Relaxed structures from a DFT study of Ta(NtBu)(NEt2)3 adsorbed on hydroxylated monoclinic HfO2(-111), with 2.3 terminal OH, 2.3 bridging OH and 2.3 H2O per nm²

They can include metastable forms and reference structures, such as a clean host or a free molecule. Learned potentials proposed many of the starting structures, and made any amorphous part.

A slab (C16H71Hf48N4O112Ta), relaxed in r2SCAN+rVV10 with the first 72 atoms held:
252
Lattice="14.5298 0 0 -5.9445 12.018 0 0 0 35" pbc="T T F"
H 2.18 3.369 5
H 9.445 3.369 5
H -0.793 9.378 5
H 6.472 9.378 5
O 3.929 0.6 5.249
O 11.194 0.6 5.249
H 3.527 1.527 5.204
H 10.792 1.527 5.204
H 0.205 6.006 5.15
H 7.47 6.006 5.15
O 0.957 6.609 5.249
O 8.222 6.609 5.249
H 0.555 7.536 5.204
H 7.819 7.536 5.204
H -2.767 12.015 5.15
H 4.498 12.015 5.15
O 2.861 2.971 5.549
O 10.126 2.971 5.549
O -0.111 8.98 5.549
O 7.154 8.98 5.549
H 4.6 4.389 5.776
H 11.865 4.389 5.776
H 1.628 10.398 5.776
H 8.893 10.398 5.776
O -1.87 4.726 6.223
O 5.395 4.726 6.223
O -4.842 10.735 6.223
O 2.423 10.735 6.223
O 6.437 1.038 6.784
O 13.701 1.038 6.784
O 3.464 7.047 6.784
O 10.729 7.047 6.784
O 0.894 4.283 6.934
O 8.159 4.283 6.934
O -2.079 10.292 6.934
O 5.186 10.292 6.934
Hf -0.883 3.156 7.337
Hf 6.381 3.156 7.337
Hf -3.856 9.165 7.337
Hf 3.409 9.165 7.337
Hf 4.547 0.285 7.419
Hf 11.812 0.285 7.419
Hf 1.575 6.294 7.419
Hf 8.84 6.294 7.419
O 4.473 2.422 7.485
O 11.738 2.422 7.485
O 1.501 8.431 7.485
O 8.766 8.431 7.485
O 2.497 0.797 7.561
O 9.762 0.797 7.561
Hf 2.481 2.946 7.597
Hf 9.746 2.946 7.597
O -0.475 6.806 7.561
O 6.79 6.806 7.561
Hf -0.491 8.954 7.597
Hf 6.773 8.954 7.597
Hf 0.632 0.088 7.899
Hf 7.897 0.088 7.899
Hf -2.34 6.097 7.899
Hf 4.925 6.097 7.899
O 3.103 4.87 8.197
O 10.367 4.87 8.197
O 0.13 10.88 8.197
O 7.395 10.88 8.197
O 0.626 2.219 8.479
O 7.891 2.219 8.479
O -2.346 8.228 8.479
O 4.919 8.228 8.479
O -1.35 4.4 8.805
O 5.915 4.4 8.805
O -4.323 10.409 8.805
O 2.942 10.409 8.805
O 4.665 0.563 9.451
O 11.936 0.561 9.463
O 1.691 6.576 9.457
O 8.962 6.573 9.457
O 2.81 2.802 9.835
O 10.088 2.796 9.833
O -0.159 8.803 9.842
O 7.117 8.812 9.837
O 0.32 0.146 10.019
O 7.589 0.15 10.024
O -2.649 6.154 10.03
O 4.612 6.163 10.014
Hf 10.017 4.957 10.35
Hf 7.048 10.962 10.339
Hf 2.742 4.971 10.356
Hf -0.225 10.97 10.355
Hf 0.927 2.113 10.613
Hf 8.196 2.112 10.626
O 0.86 4.236 10.617
O 8.13 4.233 10.584
Hf -2.039 8.123 10.646
Hf 5.218 8.122 10.613
O -2.111 10.246 10.599
O 5.162 10.252 10.598
O -1.076 2.574 10.808
O 6.203 2.575 10.829
Hf -1.143 4.701 10.823
Hf 6.136 4.711 10.804
O -4.04 8.588 10.829
O 3.227 8.591 10.817
Hf -4.097 10.719 10.813
Hf 3.159 10.722 10.812
Hf 4.312 1.854 11.021
Hf 11.569 1.86 11.035
Hf 1.34 7.86 11.041
Hf 8.609 7.854 11.035
O 2.431 0.67 11.386
O 9.712 0.663 11.39
O -0.527 6.656 11.402
O 6.724 6.671 11.377
O 4.25 4.035 11.552
O 11.495 4.015 11.593
O 1.275 10.028 11.567
O 8.546 10.037 11.582
O 5.352 0.232 11.922
O 12.666 0.231 11.941
O 9.652 6.219 11.933
O 2.402 6.256 11.933
O 1.089 2.385 12.635
O 8.432 2.437 12.636
O -1.815 8.424 12.645
O 5.428 8.432 12.624
O 6.448 4.595 12.938
O 3.487 10.601 12.949
O -0.845 4.571 12.959
O -3.785 10.653 12.968
O 3.95 1.97 13.142
O 11.241 1.927 13.174
O 8.212 7.944 13.157
O 0.993 7.954 13.192
Hf 2.14 0.744 13.526
Hf 9.416 0.723 13.535
Hf -0.851 6.731 13.526
Hf 6.433 6.726 13.507
Hf 4.567 3.875 13.772
O 4.562 6.018 13.848
Hf 8.89 9.832 13.792
Hf 1.6 9.878 13.799
O 1.59 12.013 13.753
Hf 12.79 0.486 13.905
Hf 5.508 0.551 13.939
Hf 11.82 3.83 13.863
O 2.569 4.397 13.874
O -2.695 5.962 13.915
Hf 9.791 6.506 13.939
O 9.865 4.362 14.026
Hf 2.51 6.535 13.965
O -0.39 10.409 13.951
O 6.902 10.384 13.97
O -5.656 11.987 14.006
Hf 0.676 3.668 14.102
Hf 7.934 3.652 14.13
Hf 4.969 9.66 14.101
O -4.043 8.451 14.21
Hf -2.3 9.72 14.163
O 6.133 2.544 14.449
O -1.087 2.481 14.476
O 3.198 8.537 14.481
O 0.63 5.789 14.626
O 7.899 5.802 14.602
O 4.966 11.793 14.635
O -2.294 11.898 14.614
O 8.839 1.98 15.154
O 1.722 2.132 15.189
O -1.305 8.081 15.185
O 5.967 8.088 15.203
H 2.527 2.505 15.595
H 6.778 8.444 15.609
H -0.539 8.396 15.688
O 4.148 3.803 15.827
O 8.668 9.457 15.856
O 1.295 9.916 15.86
H 9.229 2.21 16.046
O 11.577 3.53 15.979
H -3.493 7.381 16.046
O 6.192 0.275 16.111
H 6.964 0.864 16.116
H 12.397 3.027 16.11
H 8.987 8.59 16.142
H 3.507 5.259 16.186
O 3.112 6.189 16.151
O 10.336 6.721 16.188
H -4.276 9.938 16.229
O -3.285 10.103 16.209
H 0.638 11.364 16.177
H 7.293 11.441 16.23
H 9.089 4.66 16.31
H -1.65 5.489 16.287
H 3.869 6.784 16.253
H 13.99 1.061 16.354
H 4.825 3.382 16.365
H 1.985 9.509 16.39
H -3.138 11.044 16.382
H 7.53 3.783 16.462
H 11.441 1.095 16.66
C 13.428 0.285 16.88
H 10.746 6.104 16.892
C 8.416 4.18 17.023
H 0.627 5.139 17.307
C -1.467 5.653 17.348
H 7.387 6.037 17.375
H -1.197 6.708 17.441
C 12.125 0.811 17.465
N 9.111 3.059 17.616
H -0.447 3.743 17.578
H 8.146 11.902 17.65
H 8.965 0.341 17.677
C -0.287 4.803 17.804
H 7.248 2.155 17.905
C 7.858 5.246 17.963
H 5.673 12.003 17.985
N 11.803 5.424 18.099
H -2.441 8.222 18.133
Ta 11.025 3.502 18.289
N 12.291 1.952 18.356
C 8.218 2.229 18.425
H 10.399 7.887 18.518
C 8.781 0.836 18.636
H 7.117 4.829 18.647
H 8.661 5.685 18.559
H -0.131 4.884 18.883
C -3.107 7.802 18.889
H -0.309 1.646 19.137
H 8.088 0.223 19.214
H 9.728 0.885 19.18
C -2.77 6.357 19.247
H 8.015 2.695 19.399
C 13.18 1.702 19.488
H 7.122 11.552 19.733
H -1.802 6.331 19.769
H -3.021 8.427 19.781
H 11.018 5.987 19.947
N 10.632 3.617 20.029
H 13.128 2.577 20.139
C 12.852 0.448 20.291
H 11.797 0.433 20.568
H 8.24 4.372 21.006
H 13.447 0.421 21.206
H 9.375 5.705 21.24
H 8.987 1.969 21.379
C 10.271 3.723 21.415
C 9.103 4.706 21.584
H 10.654 1.636 21.871
C 9.835 2.351 21.949
H 11.809 5.189 21.893
H 12.305 3.51 22.139
C 11.474 4.21 22.237
H 8.809 4.776 22.634
H 9.541 2.424 22.999
H 11.211 4.285 23.295

A slab (H32Hf48O112), relaxed in r2SCAN+rVV10 with the first 72 atoms held:
192
Lattice="14.5298 0 0 -5.9445 12.018 0 0 0 28" pbc="T T F"
H 2.18 3.369 5
H 9.445 3.369 5
H -0.793 9.378 5
H 6.472 9.378 5
O 3.929 0.6 5.249
O 11.194 0.6 5.249
H 3.527 1.527 5.204
H 10.792 1.527 5.204
H 0.205 6.006 5.15
H 7.47 6.006 5.15
O 0.957 6.609 5.249
O 8.222 6.609 5.249
H 0.555 7.536 5.204
H 7.819 7.536 5.204
H -2.767 12.015 5.15
H 4.498 12.015 5.15
O 2.861 2.971 5.549
O 10.126 2.971 5.549
O -0.111 8.98 5.549
O 7.154 8.98 5.549
H 4.6 4.389 5.776
H 11.865 4.389 5.776
H 1.628 10.398 5.776
H 8.893 10.398 5.776
O -1.87 4.726 6.223
O 5.395 4.726 6.223
O -4.842 10.735 6.223
O 2.423 10.735 6.223
O 6.437 1.038 6.784
O 13.701 1.038 6.784
O 3.464 7.047 6.784
O 10.729 7.047 6.784
O 0.894 4.283 6.934
O 8.159 4.283 6.934
O -2.079 10.292 6.934
O 5.186 10.292 6.934
Hf -0.883 3.156 7.337
Hf 6.381 3.156 7.337
Hf -3.856 9.165 7.337
Hf 3.409 9.165 7.337
Hf 4.547 0.285 7.419
Hf 11.812 0.285 7.419
Hf 1.575 6.294 7.419
Hf 8.84 6.294 7.419
O 4.473 2.422 7.485
O 11.738 2.422 7.485
O 1.501 8.431 7.485
O 8.766 8.431 7.485
O 2.497 0.797 7.561
O 9.762 0.797 7.561
Hf 2.481 2.946 7.597
Hf 9.746 2.946 7.597
O -0.475 6.806 7.561
O 6.79 6.806 7.561
Hf -0.491 8.954 7.597
Hf 6.773 8.954 7.597
Hf 0.632 0.088 7.899
Hf 7.897 0.088 7.899
Hf -2.34 6.097 7.899
Hf 4.925 6.097 7.899
O 3.103 4.87 8.197
O 10.367 4.87 8.197
O 0.13 10.88 8.197
O 7.395 10.88 8.197
O 0.626 2.219 8.479
O 7.891 2.219 8.479
O -2.346 8.228 8.479
O 4.919 8.228 8.479
O -1.35 4.4 8.805
O 5.915 4.4 8.805
O -4.323 10.409 8.805
O 2.942 10.409 8.805
O 4.668 0.565 9.459
O 11.931 0.565 9.459
O 1.695 6.573 9.461
O 8.959 6.573 9.46
O 2.818 2.798 9.84
O 10.082 2.799 9.839
O -0.154 8.806 9.839
O 7.109 8.805 9.84
O 0.324 0.148 10.021
O 7.589 0.148 10.023
O -2.647 6.157 10.022
O 4.618 6.157 10.022
Hf 2.748 4.966 10.363
Hf 10.012 4.965 10.36
Hf -0.224 10.973 10.36
Hf 7.04 10.974 10.36
Hf 0.932 2.108 10.614
Hf 8.197 2.111 10.617
O 0.866 4.237 10.609
O 8.129 4.238 10.606
Hf -2.04 8.119 10.618
Hf 5.225 8.119 10.619
O -2.108 10.245 10.602
O 5.158 10.246 10.607
O -1.066 2.58 10.811
O 6.199 2.578 10.818
Hf -1.133 4.708 10.808
Hf 6.133 4.71 10.812
O -4.038 8.585 10.817
O 3.226 8.589 10.812
Hf -4.106 10.715 10.808
Hf 3.16 10.717 10.81
Hf 4.318 1.846 11.039
Hf 11.583 1.849 11.038
Hf 1.346 7.856 11.042
Hf 8.608 7.854 11.041
O 2.443 0.657 11.393
O 9.706 0.663 11.395
O -0.53 6.67 11.397
O 6.732 6.67 11.404
O 4.247 4.022 11.574
O 11.512 4.021 11.573
O 1.274 10.027 11.573
O 8.539 10.028 11.57
O 5.371 0.235 11.942
O 12.64 0.244 11.938
O 9.666 6.246 11.942
O 2.411 6.254 11.947
O 1.117 2.391 12.625
O 8.39 2.409 12.63
O -1.844 8.416 12.631
O 5.404 8.405 12.633
O -0.822 4.598 12.942
O 6.427 4.598 12.949
O -3.797 10.601 12.942
O 3.469 10.608 12.941
O 3.958 1.935 13.188
O 11.223 1.941 13.19
O 0.983 7.945 13.194
O 8.252 7.948 13.19
Hf 2.138 0.714 13.523
Hf 9.404 0.718 13.524
Hf -0.831 6.728 13.527
Hf 6.426 6.733 13.544
Hf 4.567 3.858 13.802
Hf 11.838 3.862 13.803
Hf 1.605 9.87 13.798
Hf 8.865 9.871 13.799
O 0.277 0.001 13.868
O 7.539 0.004 13.859
O 2.571 4.382 13.867
O 9.846 4.389 13.91
O -2.695 6.013 13.864
O 4.564 6.005 13.935
O -0.391 10.398 13.916
O 6.873 10.406 13.889
Hf 5.489 0.517 13.977
Hf 12.752 0.519 13.973
Hf 2.536 6.535 13.983
Hf 9.781 6.529 13.975
Hf 0.677 3.659 14.081
Hf 7.938 3.666 14.096
Hf -2.297 9.673 14.098
Hf 4.972 9.67 14.104
O -1.104 2.53 14.476
O 6.156 2.533 14.483
O -4.076 8.54 14.481
O 3.185 8.54 14.458
O 7.898 5.781 14.632
O -2.344 11.789 14.636
O 4.923 11.791 14.636
O 0.624 5.781 14.661
O 1.678 2.1 15.195
O 8.935 2.095 15.198
O -1.294 8.105 15.204
O 6.012 8.13 15.177
H 2.487 2.447 15.614
H 9.734 2.438 15.637
H -0.493 8.463 15.626
H 6.807 8.482 15.615
O 4.111 3.754 15.844
O 1.207 9.81 15.85
O 8.443 9.807 15.844
O 11.433 3.806 15.851
O 6.099 0.188 16.158
O 13.354 0.189 16.157
H 3.437 5.168 16.195
H 10.775 5.271 16.203
O 2.918 6.039 16.184
O 10.384 6.2 16.158
H 0.55 11.278 16.199
H 7.793 11.274 16.199
H 6.854 0.784 16.26
H 14.119 0.774 16.255
H 11.142 6.793 16.26
H 4.802 3.376 16.396
H 12.11 3.391 16.392
H 1.908 9.423 16.381
H 9.118 9.399 16.392
H 2.061 5.836 16.576
